Relaxed structures: Pa-3 SrN2O6(110) on Fd-3m MgAl2O4(110)

1 cell of SrN2O6(110) on 2 of MgAl2O4(110), with [001] along [001]; the film is strained by +4.9% and +4.9% in the plane and −3.5% along its normal. The learned potential PET-MAD placed the film on the substrate, for up to three pairs of terminations. DFT then relaxed up to 6 Å on each side of the interface, with the rest of the substrate held and the rest of the film rigid, and the same atoms of each slab alone.

The strained slab of Pa-3 SrN2O6(110) alone (28 N, 84 O and 14 Sr atoms), relaxed in r2SCAN+rVV10:
126
Lattice="0 8.0617 0 -11.401 0 0 0 0 33.6" pbc="T T F"
O -4.778 6.966 7.22
O -6.951 7.057 7.183
N -5.897 6.755 7.743
O -9.885 0.291 7.982
O -7.86 4.013 8.01
O -0.743 5.909 8.761
O -5.932 6.204 8.896
N -10.448 0.764 8.985
O -11.044 1.857 8.958
O -6.792 2.407 9.015
N -7.408 3.485 9.039
Sr -8.695 6.26 9.021
Sr -3.317 6.256 9.199
N -0.469 4.962 9.543
O -10.692 4.67 9.804
O -10.409 0.119 10.082
O -2.191 0.378 10.092
O -1.417 4.301 10.054
O -7.564 4.077 10.161
O -4.353 0.515 10.251
O -4.552 4.212 10.413
N -3.219 0.952 10.558
O -7.487 8.048 10.602
O -3.09 1.929 11.307
Sr -0.374 2.064 11.465
Sr -6.29 2.146 11.56
N -4.376 4.685 11.552
O -8.501 6.424 11.623
O -3.751 5.787 11.668
N -7.882 7.519 11.667
O -9.138 2.361 11.872
N -9.106 3.415 12.553
O -4.791 4.117 12.573
O -10.153 4.076 12.738
O -7.668 0.008 12.759
O -10.855 7.853 12.767
O -1.615 7.735 12.866
O -8.019 3.804 13.044
O -4.755 0.31 13.136
O -1.862 3.969 13.118
N -0.484 7.345 13.248
O -0.395 6.449 14.145
N -5.136 0.812 14.216
O -5.912 1.814 14.188
N -1.52 3.482 14.208
Sr -9.032 6.176 14.214
Sr -3.329 6.176 14.22
O -0.744 2.479 14.251
O -6.281 5.899 14.284
O -10.072 0.731 15.243
N -6.168 5.004 15.181
O -4.745 0.354 15.306
O -1.9 3.983 15.288
O -5.08 4.396 15.391
O -7.974 0.227 15.553
O -10.3 4.32 15.684
O -1.99 0.071 15.802
N -8.991 0.913 15.832
O -7.178 4.699 15.842
O -8.927 1.835 16.68
Sr -6.182 2.14 16.839
Sr -0.479 2.148 16.838
N -10.121 4.833 16.817
O -2.693 6.356 16.807
O -9.669 5.999 16.871
N -2.243 7.523 16.863
O -3.438 2.461 17.002
N -3.377 3.385 17.846
O -5.172 7.644 17.838
O -10.374 4.222 17.876
O -2.067 8.041 17.994
O -4.396 4.071 18.123
O -7.267 7.954 18.28
O -10.456 0.31 18.38
O -2.295 3.555 18.449
O -7.615 3.946 18.364
N -6.184 7.345 18.492
O -0.212 1.814 19.432
O -6.095 6.449 19.389
N -10.836 0.812 19.459
O -6.444 2.479 19.494
N -7.22 3.482 19.451
O -0.581 5.899 19.528
Sr -9.03 6.176 19.464
Sr -3.332 6.176 19.458
N -0.468 5.004 20.425
O -7.601 3.983 20.532
O -10.445 0.354 20.55
O -4.319 0.51 20.637
O -10.724 4.655 20.812
O -4.661 4.277 20.932
O -1.484 4.473 20.898
O -2.198 0.201 20.96
O -7.526 0.214 21.139
N -3.231 0.875 21.138
O -3.185 1.926 21.823
N -4.445 4.839 22.02
O -8.543 6.594 22.001
Sr -6.035 2.169 22.129
O -3.828 5.928 22.055
N -7.945 7.702 22.137
Sr -0.571 2.217 22.236
O -9.274 2.368 22.389
N -9.13 3.341 23.134
O -4.844 4.324 23.091
O -7.786 0.102 23.277
O -7.991 3.769 23.427
O -4.785 0.219 23.542
O -10.138 3.934 23.602
O -1.928 4.189 23.619
O -10.934 8.051 23.599
O -1.634 7.669 23.888
N -0.459 7.405 24.159
Sr -9.018 6.109 24.457
N -4.926 0.821 24.662
O -5.506 1.915 24.681
O -1.282 2.467 24.745
N -1.875 3.556 24.722
Sr -3.645 6.101 24.679
O -6.438 6.135 24.786
O -0.16 6.499 24.973
O -4.485 0.283 25.687
O -2.421 4.035 25.722
N -6.477 5.597 25.941
O -5.424 5.273 26.489
O -7.598 5.431 26.48
